Relaxed structures from a DFT study of Si on As's site at the As core of the Frank partial of vacancy type in GaAs (F-43m)

They can include metastable forms and reference structures, such as a clean host or a free molecule. Learned potentials proposed many of the starting structures, and made any amorphous part.

The defect in the dipole's cell (As307Ga308Si, charge +1), relaxed in r2SCAN:
616
Lattice="21.3215 -21.2769 -1.8854 20.0624 21.2769 1.9412 0 0 16.0337" pbc="T T T"
Ga 10.268 -3.61 -0.051
Ga 26.269 -11.04 0.044
As 26.283 -8.584 0.042
Ga 28.537 -7.633 0.02
Ga 7.86 -6.618 0.042
As 21.715 -5.306 0.049
As 28.517 -5.223 0.029
As 14.844 -4.917 0.049
Ga 24.017 -4.542 0.044
As 7.902 -4.141 0.03
Ga 30.563 -3.902 0.044
Ga 3.337 -2.956 0.028
As 24.12 -2.109 0.037
Ga 29.563 -1.711 0.037
Ga 26.387 -1.229 0.025
Ga 12.636 -0.704 0.025
As 3.476 -0.471 0.036
As 19.085 -18.345 0.091
Ga 21.464 -17.577 0.093
As 21.557 -15.115 0.074
Ga 23.909 -14.332 0.066
Ga 16.933 -14.094 0.077
As 23.951 -11.871 0.057
As 16.991 -11.626 0.068
Ga 19.337 -10.944 0.065
Ga 12.428 -10.386 0.075
As 19.375 -8.494 0.059
As 12.443 -7.925 0.082
Ga 21.698 -7.751 0.055
As 33.074 -7.519 0.056
Ga 14.808 -7.36 0.054
Ga 35.267 -6.299 0.068
Ga 17.201 -4.325 0.054
As 35.277 -3.764 0.06
Ga 37.629 -2.867 0.061
As 17.27 -1.906 0.067
Ga 19.591 -1.166 0.054
As 37.701 -0.367 0.051
As 12.943 1.647 0.853
Ga 9.486 7.389 1.929
As 9.562 9.888 1.932
Ga 29.682 -10.652 2.024
As 29.759 -8.188 2.038
Ga 25.147 -7.767 2.049
As 25.156 -5.317 2.046
Ga 27.419 -4.399 2.033
As 31.893 -4.304 2.048
As 4.501 -3.814 2.032
Ga 6.888 -3.129 2.039
As 27.744 -1.968 2.034
Ga 23.021 -1.245 2.046
As 7.16 -0.598 2.035
As 34.065 -0.318 2.044
Ga 4.776 0.332 2.015
Ga 31.882 0.99 2.031
As 23.026 1.182 2.038
Ga 25.332 1.956 2.032
Ga 18.663 2.11 2.044
As 4.897 2.827 1.997
As 32.155 3.477 2.022
Ga 7.264 3.654 2.012
Ga 34.536 4.033 2.024
As 25.323 4.364 2.024
As 18.594 4.534 2.033
Ga 27.664 4.938 2.02
Ga 14.019 5.069 2.046
Ga 20.874 5.317 2.024
As 7.284 6.186 1.958
As 34.642 6.524 2.013
As 27.73 7.373 2.006
As 14.017 7.492 1.981
As 20.861 7.754 1.997
Ga 30.106 7.879 2.008
Ga 16.265 8.509 1.987
Ga 23.174 8.492 2
As 30.123 10.34 1.998
As 23.192 10.935 1.986
As 16.278 10.964 1.97
Ga 11.685 11.255 1.953
Ga 25.53 11.619 1.99
Ga 18.587 11.836 1.976
As 25.56 14.069 1.978
As 18.62 14.297 1.964
Ga 20.96 15.094 1.97
As 21.03 17.556 1.961
As 22.645 -18.404 2.104
Ga 17.921 -17.49 2.095
As 25.077 -15.138 2.078
As 18.046 -15.008 2.081
Ga 20.404 -14.274 2.081
Ga 27.409 -14.276 2.068
As 20.467 -11.81 2.069
As 27.452 -11.782 2.056
As 13.542 -11.321 2.068
Ga 22.802 -11.041 2.064
Ga 15.892 -10.702 2.07
As 22.837 -8.584 2.057
As 15.919 -8.246 2.065
Ga 18.27 -7.617 2.063
As 8.96 -7.539 2.052
Ga 11.31 -6.939 2.056
Ga 31.894 -6.818 2.051
As 18.303 -5.18 2.059
Ga 20.62 -4.45 2.055
As 11.326 -4.443 2.054
Ga 13.731 -4.062 2.058
Ga 34.053 -2.955 2.054
As 20.711 -2.014 2.051
As 13.715 -1.638 2.063
Ga 16.13 -1.054 2.055
Ga 38.937 0.449 2.052
As 16.414 1.324 2.06
Si 12.065 3.615 2.063
As 12.953 1.622 3.298
As 10.707 6.682 3.91
As 19.954 20.871 3.948
As 12.446 -7.913 4.037
Ga 28.518 -7.602 4.04
As 28.507 -5.202 4.045
Ga 3.34 -2.947 4.027
As 17.269 -1.899 4.045
Ga 29.563 -1.71 4.019
Ga 19.591 -1.161 4.045
As 3.484 -0.463 4.001
Ga 1.14 0.399 3.995
As 30.545 0.493 4.04
Ga 35.354 0.508 4.038
As 26.425 1.145 4.048
Ga 15.25 2.168 3.992
As 8.486 2.831 4.028
As 35.607 3.044 4.033
Ga 3.702 3.666 3.997
As 28.746 4.123 4.044
As 21.949 4.46 4.037
Ga 31.13 4.486 4.039
Ga 24.252 5.202 4.045
Ga 17.496 5.365 4.04
As 31.21 6.948 4.018
Ga 33.571 7.492 4.019
As 24.284 7.633 4.005
As 17.45 7.786 3.995
Ga 12.807 8.104 3.977
Ga 26.621 8.292 3.99
Ga 19.746 8.597 4
As 12.867 10.585 3.959
As 26.646 10.728 3.988
As 19.75 11.04 3.984
Ga 29.019 11.271 3.999
Ga 15.094 11.709 3.97
Ga 22.077 11.807 3.987
As 15.133 14.202 3.958
As 22.118 14.263 3.976
Ga 24.471 14.986 3.983
Ga 17.448 15.105 3.965
As 17.49 17.579 3.954
Ga 19.855 18.391 3.959
As 19.086 -18.345 4.104
Ga 21.466 -17.579 4.11
As 21.554 -15.116 4.091
Ga 23.904 -14.334 4.089
Ga 16.933 -14.099 4.083
As 23.945 -11.871 4.073
As 16.992 -11.631 4.072
Ga 26.259 -11.034 4.064
Ga 19.339 -10.946 4.073
Ga 12.434 -10.374 4.057
As 26.277 -8.578 4.058
As 19.379 -8.495 4.066
Ga 21.703 -7.753 4.062
As 33.072 -7.495 4.058
Ga 14.81 -7.349 4.071
Ga 7.859 -6.612 4.056
Ga 35.268 -6.286 4.067
As 21.72 -5.308 4.058
As 14.842 -4.903 4.073
Ga 24.024 -4.545 4.054
Ga 17.201 -4.319 4.061
As 7.901 -4.129 4.058
Ga 30.563 -3.899 4.05
As 35.276 -3.755 4.057
Ga 37.629 -2.861 4.067
As 24.125 -2.112 4.053
Ga 26.394 -1.237 4.051
Ga 12.642 -0.716 4.112
As 37.702 -0.363 4.055
Ga 8.266 0.253 4.133
As 19.631 1.267 4.092
Ga 21.923 2.026 4.052
As 15.243 4.541 4.071
Ga 10.267 -3.6 4.154
Ga 10.678 4.142 4.2
As 10.324 -1.155 4.799
Ga 28.634 1.831 4.801
Ga 9.474 7.453 5.877
As 9.542 9.946 5.906
Ga 11.678 11.287 5.944
Ga 29.677 -10.64 6.028
As 29.758 -8.176 6.043
As 4.469 -3.826 6.037
Ga 6.833 -3.119 6.048
Ga 4.647 0.365 6.026
Ga 31.943 0.867 6.041
Ga 25.26 1.913 6.045
As 4.899 2.848 6.007
As 32.153 3.412 6.031
Ga 7.29 3.684 6.036
Ga 34.522 4.023 6.035
As 25.365 4.345 6.031
Ga 27.689 5.07 6.026
Ga 20.846 5.302 6.043
As 7.285 6.216 5.958
As 34.641 6.516 6.026
As 13.999 7.479 5.986
As 27.717 7.469 6.014
As 20.867 7.743 6.001
Ga 30.11 7.898 6.016
Ga 16.249 8.497 5.993
Ga 23.179 8.493 6.006
As 30.132 10.355 6.006
As 23.193 10.935 5.993
As 16.275 10.959 5.978
Ga 25.536 11.603 5.998
Ga 18.584 11.835 5.984
As 25.563 14.06 5.989
As 18.62 14.298 5.972
Ga 20.961 15.097 5.976
As 21.032 17.56 5.964
As 22.659 -18.402 6.119
Ga 17.918 -17.488 6.104
As 25.092 -15.137 6.097
As 18.042 -15.006 6.092
Ga 20.399 -14.272 6.092
Ga 27.433 -14.281 6.092
As 20.465 -11.808 6.08
As 27.456 -11.783 6.071
As 13.531 -11.301 6.074
Ga 22.8 -11.038 6.077
Ga 15.891 -10.716 6.074
As 22.837 -8.581 6.069
As 15.92 -8.267 6.064
Ga 25.148 -7.762 6.065
Ga 18.267 -7.622 6.068
As 8.971 -7.549 6.057
Ga 11.354 -7.062 6.066
Ga 31.892 -6.805 6.059
As 25.159 -5.314 6.061
As 18.298 -5.187 6.064
As 11.405 -4.624 6.063
Ga 20.615 -4.458 6.061
Ga 27.425 -4.399 6.06
As 31.891 -4.291 6.06
Ga 13.74 -3.975 6.068
Ga 34.069 -2.968 6.063
As 20.682 -2.025 6.058
As 27.767 -1.969 6.055
As 13.859 -1.51 6.088
Ga 22.998 -1.259 6.054
Ga 16.227 -1.033 6.061
As 6.928 -0.569 6.052
As 34.128 -0.348 6.052
Ga 38.945 0.449 6.061
As 22.985 1.168 6.054
As 16.127 1.366 6.116
Ga 18.455 2.121 6.072
As 12.018 3.48 6.143
As 18.55 4.541 6.066
Ga 13.911 5.037 6.054
As 10.369 -1.148 7.329
Ga 28.638 1.832 7.274
Ga 8.316 0.261 7.95
As 10.668 6.876 7.879
As 14.844 -4.931 8.049
As 7.905 -4.14 8.033
Ga 10.267 -3.586 7.966
Ga 3.343 -2.946 8.043
Ga 26.391 -1.234 8.045
Ga 1.143 0.401 8.034
As 30.545 0.492 8.041
As 26.431 1.147 8.037
As 19.611 1.258 8.045
As 8.568 2.862 8.017
As 35.605 3.041 8.041
Ga 3.725 3.666 8.017
As 28.748 4.128 8.012
As 21.951 4.455 8.04
Ga 31.133 4.487 8.019
Ga 24.253 5.199 8.016
As 31.21 6.949 8.019
Ga 33.567 7.506 8.023
As 24.278 7.63 8.016
As 17.452 7.773 7.992
Ga 12.811 8.181 7.962
Ga 26.617 8.287 8.034
Ga 19.747 8.584 7.997
As 12.867 10.641 7.955
As 26.641 10.722 8.013
As 19.749 11.031 7.988
Ga 29.011 11.267 8.009
Ga 15.103 11.738 7.972
Ga 22.074 11.8 7.994
As 15.135 14.225 7.963
As 22.11 14.256 7.983
Ga 24.459 14.977 7.987
Ga 17.454 15.118 7.971
As 17.496 17.591 7.961
Ga 19.866 18.401 7.967
As 19.98 20.879 7.957
As 19.083 -18.344 8.111
Ga 21.462 -17.577 8.114
As 21.555 -15.114 8.098
Ga 23.906 -14.329 8.096
Ga 16.932 -14.093 8.094
As 23.949 -11.868 8.084
As 16.99 -11.625 8.084
Ga 26.265 -11.03 8.078
Ga 19.337 -10.943 8.082
Ga 12.426 -10.385 8.089
As 26.283 -8.577 8.072
As 19.376 -8.493 8.074
As 12.44 -7.924 8.095
Ga 21.699 -7.752 8.072
Ga 28.537 -7.628 8.071
As 33.068 -7.483 8.07
Ga 14.808 -7.37 8.059
Ga 7.858 -6.616 8.053
Ga 35.269 -6.282 8.082
As 21.717 -5.307 8.066
As 28.519 -5.22 8.067
Ga 24.02 -4.544 8.064
Ga 17.198 -4.327 8.068
Ga 30.568 -3.904 8.073
As 35.277 -3.753 8.076
Ga 37.631 -2.861 8.078
As 24.123 -2.111 8.056
As 17.262 -1.91 8.081
Ga 29.566 -1.713 8.061
Ga 19.581 -1.171 8.071
Ga 12.704 -0.6 8.072
As 3.485 -0.461 8.052
As 37.702 -0.363 8.068
Ga 35.354 0.505 8.065
Ga 21.906 2.022 8.053
Ga 10.75 4.363 8.075
As 15.125 4.503 8.1
Ga 17.402 5.346 8.062
Ga 15.003 2.108 8.199
As 12.636 1.731 8.807
Ga 9.458 7.547 9.857
As 9.525 10.005 9.934
As 4.496 -3.825 10.045
Ga 6.882 -3.148 10.04
As 13.719 -1.715 10.049
As 7.157 -0.632 10.018
Ga 4.793 0.332 10.03
Ga 31.883 0.989 10.05
Ga 25.334 1.955 10.047
As 4.951 2.83 10.021
As 32.155 3.476 10.039
Ga 7.358 3.628 10.018
Ga 34.535 4.033 10.042
As 25.328 4.363 10.036
As 18.556 4.525 10.044
Ga 27.667 4.937 10.036
Ga 20.846 5.309 10.035
As 7.329 6.194 9.976
As 34.641 6.524 10.03
As 27.729 7.372 10.023
As 14.088 7.642 9.958
As 20.852 7.746 10.015
Ga 30.105 7.878 10.024
Ga 23.167 8.487 10.017
Ga 16.334 8.574 9.989
As 30.122 10.338 10.014
As 23.188 10.931 10.002
As 16.304 11.014 9.98
Ga 11.68 11.306 9.953
Ga 25.527 11.617 10.006
Ga 18.609 11.861 9.989
As 25.559 14.067 9.993
As 18.632 14.316 9.979
Ga 20.97 15.106 9.986
As 21.037 17.566 9.976
As 22.654 -18.406 10.117
Ga 17.917 -17.489 10.112
As 25.095 -15.144 10.096
As 18.042 -15.008 10.1
Ga 20.399 -14.272 10.1
Ga 27.437 -14.288 10.074
As 20.463 -11.809 10.089
As 27.459 -11.793 10.084
As 13.539 -11.321 10.083
Ga 22.797 -11.038 10.086
Ga 15.89 -10.702 10.086
Ga 29.697 -10.685 10.091
As 22.834 -8.582 10.077
As 15.915 -8.247 10.079
As 29.768 -8.212 10.088
Ga 25.145 -7.763 10.075
Ga 18.267 -7.62 10.077
As 8.953 -7.547 10.064
Ga 11.301 -6.946 10.07
Ga 31.897 -6.827 10.087
As 25.155 -5.315 10.069
As 18.3 -5.184 10.072
As 11.317 -4.458 10.066
Ga 20.617 -4.454 10.07
Ga 27.421 -4.4 10.068
As 31.896 -4.311 10.078
Ga 13.727 -4.11 10.06
Ga 34.054 -2.958 10.077
As 20.707 -2.019 10.065
As 27.746 -1.97 10.062
Ga 23.017 -1.249 10.061
Ga 16.101 -1.084 10.071
As 34.066 -0.32 10.062
Ga 38.937 0.45 10.07
As 23.028 1.178 10.053
As 16.295 1.303 10.071
Ga 18.56 2.099 10.06
Ga 14.002 5.25 10.124
As 11.574 4.747 10.508
As 12.757 1.525 11.302
As 10.841 6.839 11.726
Ga 12.886 8.245 11.945
Ga 3.338 -2.957 12.04
Ga 29.564 -1.713 12.045
As 3.482 -0.473 12.006
Ga 1.141 0.397 12.01
Ga 15.066 2.12 11.978
As 8.538 2.626 12.041
Ga 3.717 3.658 12.003
As 21.952 4.456 12.036
Ga 17.459 5.347 12.048
As 31.209 6.948 12.034
Ga 33.57 7.492 12.036
As 24.278 7.63 12.022
As 17.439 7.775 12.013
Ga 26.616 8.288 12.006
Ga 19.738 8.586 12.022
As 12.885 10.678 11.964
As 26.641 10.723 12.004
As 19.746 11.032 12
Ga 29.013 11.266 12.014
Ga 15.123 11.75 11.985
Ga 22.073 11.8 12.005
As 15.142 14.228 11.974
As 22.114 14.257 11.992
Ga 24.466 14.978 11.999
Ga 17.458 15.118 11.981
As 17.494 17.588 11.97
Ga 19.86 18.396 11.975
As 19.955 20.874 11.963
As 19.085 -18.347 12.118
Ga 21.465 -17.582 12.119
As 21.556 -15.118 12.104
Ga 23.908 -14.337 12.097
Ga 16.929 -14.097 12.1
As 23.946 -11.874 12.089
As 16.987 -11.628 12.091
Ga 26.261 -11.038 12.083
Ga 19.333 -10.944 12.091
Ga 12.432 -10.377 12.073
As 26.278 -8.583 12.079
As 19.373 -8.494 12.083
As 12.442 -7.919 12.052
Ga 21.697 -7.752 12.08
Ga 28.526 -7.619 12.082
As 33.078 -7.521 12.088
Ga 14.808 -7.359 12.092
Ga 7.853 -6.621 12.07
Ga 35.27 -6.295 12.093
As 21.714 -5.308 12.075
As 28.512 -5.215 12.075
As 14.839 -4.918 12.089
Ga 24.017 -4.544 12.072
Ga 17.197 -4.329 12.076
As 7.894 -4.146 12.068
Ga 30.565 -3.904 12.079
As 35.278 -3.762 12.078
Ga 37.63 -2.864 12.087
As 24.12 -2.111 12.069
As 17.264 -1.913 12.057
Ga 19.583 -1.17 12.058
Ga 26.387 -1.234 12.067
Ga 12.697 -0.762 12.081
As 37.701 -0.365 12.072
Ga 8.224 0.131 12.14
As 30.547 0.489 12.058
Ga 35.353 0.506 12.058
As 26.428 1.147 12.06
As 19.612 1.258 12.075
Ga 21.907 2.023 12.051
As 35.604 3.043 12.051
As 28.747 4.122 12.06
As 15.194 4.502 12.077
Ga 31.131 4.486 12.056
Ga 24.253 5.2 12.052
Ga 10.261 -3.621 12.172
Ga 11.019 3.09 12.193
As 10.344 -1.192 12.796
Ga 28.637 1.829 12.817
As 7.318 6.134 13.945
Ga 9.579 7.209 13.908
As 9.617 9.779 13.915
Ga 29.735 -10.748 14.042
Ga 4.633 0.339 14.037
As 4.907 2.819 14.006
As 32.152 3.412 14.048
Ga 7.315 3.603 13.998
As 25.363 4.346 14.042
As 18.577 4.534 14.047
Ga 27.688 5.069 14.041
Ga 20.865 5.3 14.041
As 34.638 6.516 14.043
As 13.977 7.476 13.976
As 27.715 7.468 14.03
As 20.862 7.741 14.024
Ga 30.108 7.897 14.032
Ga 16.238 8.489 14.011
Ga 23.174 8.49 14.025
As 30.129 10.353 14.023
As 23.189 10.931 14.011
As 16.272 10.953 13.993
Ga 11.691 11.249 13.983
Ga 25.532 11.597 14.015
Ga 18.581 11.831 14
As 25.557 14.051 14.006
As 18.617 14.294 13.988
Ga 20.959 15.092 13.992
As 21.03 17.555 13.98
As 22.654 -18.408 14.126
Ga 17.918 -17.489 14.119
As 25.1 -15.146 14.097
As 18.042 -15.006 14.107
Ga 20.399 -14.273 14.105
Ga 27.45 -14.304 14.079
As 20.463 -11.809 14.095
As 27.471 -11.809 14.073
As 13.53 -11.301 14.092
Ga 22.796 -11.039 14.09
Ga 15.888 -10.714 14.096
As 22.832 -8.581 14.084
As 15.917 -8.264 14.09
As 29.783 -8.256 14.056
Ga 25.142 -7.762 14.079
As 8.968 -7.551 14.075
Ga 18.265 -7.623 14.088
Ga 11.354 -7.074 14.084
Ga 31.896 -6.835 14.084
As 25.154 -5.313 14.075
As 18.295 -5.188 14.082
As 11.406 -4.641 14.08
Ga 20.611 -4.458 14.078
Ga 27.417 -4.39 14.072
As 31.898 -4.314 14.079
Ga 13.743 -3.995 14.09
As 4.455 -3.844 14.054
Ga 6.819 -3.162 14.068
Ga 34.069 -2.977 14.083
As 20.68 -2.025 14.072
As 27.76 -1.962 14.067
As 13.863 -1.535 14.093
Ga 22.994 -1.258 14.068
Ga 16.233 -1.048 14.079
As 6.898 -0.634 14.071
As 34.126 -0.353 14.071
Ga 38.944 0.446 14.078
Ga 31.942 0.866 14.059
As 22.984 1.169 14.052
As 16.137 1.351 14.056
Ga 25.259 1.916 14.051
Ga 18.465 2.113 14.054
Ga 34.52 4.024 14.053
Ga 13.914 5.023 14.07
As 12.145 3.325 14.305
As 10.325 -1.167 15.326
Ga 28.633 1.832 15.29
Ga 8.259 0.221 15.964
Ga 1.137 0.396 16.049
As 26.424 1.152 16.05
As 19.634 1.262 16.034
As 8.467 2.798 16.044
Ga 3.717 3.658 16.01
Ga 10.645 4.101 16.031
As 28.744 4.129 16.029
Ga 31.13 4.487 16.036
Ga 24.257 5.2 16.031
As 10.723 6.643 16.001
As 31.208 6.949 16.036
Ga 33.566 7.506 16.041
As 24.281 7.631 16.032
As 17.445 7.785 16.018
Ga 12.82 8.092 16
Ga 19.742 8.594 16.021
As 12.869 10.575 15.99
As 26.64 10.721 16.03
As 19.746 11.034 16.007
Ga 29.01 11.266 16.026
Ga 15.095 11.71 15.995
Ga 22.071 11.797 16.013
As 15.134 14.204 15.985
As 22.103 14.25 16.001
Ga 24.451 14.964 16.003
Ga 17.45 15.107 15.99
As 17.494 17.582 15.979
Ga 19.864 18.394 15.983
As 19.978 20.873 15.971
As 30.542 0.493 16.058
Ga 35.354 0.504 16.081
Ga 21.925 2.024 16.056
As 35.606 3.041 16.057
As 15.25 4.549 16.058
As 21.957 4.457 16.051
Ga 17.505 5.367 16.057
Ga 26.618 8.286 16.051
Ga 15.246 2.175 16.17
